Relaxed point defects in Mg8Bi2Te5 (I-4m2)

Each is one defect in a periodic cell, named by the atoms that it adds and removes. Nearby atoms may have rearranged, and its site needn't be the most stable one. Unless it was free, the lattice is the bulk crystal's, which may come from another functional.

One Te vacancy (Bi10Mg40Te24), relaxed in r2SCAN+rVV10:
74
Lattice="9.2832 -4.6416 0 23.208 0 0 2.3208 -2.3208 22.6237" pbc="T T T"
Bi 18.605 -2.35 1.69
Bi 4.589 -2.349 1.657
Bi 9.244 -2.298 1.689
Bi 13.924 -2.324 1.707
Bi 23.26 -2.298 1.658
Mg 13.912 -4.665 3.431
Mg 27.858 -4.653 3.429
Mg 9.273 -4.635 3.431
Mg 23.22 -4.625 3.432
Mg 18.566 -4.645 3.457
Te 16.232 -4.65 5.026
Te 11.595 -4.641 5.024
Te 20.899 -4.637 5.026
Te 25.538 -4.646 5.024
Te 30.169 -4.642 5.03
Mg 6.959 -2.322 6.623
Mg 11.609 -2.32 6.616
Mg 16.243 -2.327 6.615
Mg 20.889 -2.321 6.62
Mg 25.527 -2.323 6.613
Te 4.635 -2.317 8.21
Te 9.284 -2.329 8.205
Te 13.927 -2.311 8.21
Te 18.566 -2.326 8.207
Te 23.21 -2.321 8.21
Mg 18.577 -4.651 9.792
Mg 9.274 -4.646 9.803
Mg 13.914 -4.632 9.794
Mg 23.219 -4.635 9.806
Mg 27.848 -4.643 9.791
Te 20.897 -4.664 11.393
Te 30.158 -4.667 11.395
Te 11.594 -4.616 11.394
Te 16.246 -4.64 11.361
Te 25.542 -4.613 11.4
Mg 6.966 -2.324 12.943
Mg 16.244 -2.315 12.945
Mg 20.862 -2.356 12.988
Mg 11.604 -2.319 13.021
Mg 25.555 -2.281 12.99
Te 23.208 -2.317 14.532
Te 13.961 -2.388 14.576
Te 18.525 -2.369 14.576
Te 4.687 -2.267 14.576
Te 9.247 -2.248 14.576
Mg 23.189 -4.66 16.075
Mg 9.301 -4.616 16.077
Mg 27.853 -4.638 16.08
Mg 14.173 -4.649 16.267
Mg 18.319 -4.628 16.267
Te 25.517 -4.831 17.629
Te 11.683 -4.682 17.599
Te 20.809 -4.593 17.599
Te 30.184 -4.44 17.635
Mg 16.255 -6.47 18.889
Mg 16.235 -2.796 18.886
Mg 25.529 -2.431 19.09
Mg 11.604 -2.317 19.112
Mg 20.886 -2.202 19.092
Bi 18.519 -2.381 20.742
Bi 4.688 -2.269 20.742
Bi 9.23 -2.317 20.759
Bi 13.979 -2.332 20.76
Bi 23.208 -2.324 20.803
Mg 27.849 -4.645 22.436
Mg 11.627 -6.913 22.534
Mg 9.243 -4.643 22.542
Mg 23.248 -4.647 22.543
Mg 20.864 -2.377 22.534
Mg 11.604 -2.324 22.506
Mg 18.578 -4.668 22.574
Mg 13.913 -4.623 22.573
Mg 6.949 -2.323 22.55
Mg 16.258 -2.324 22.552
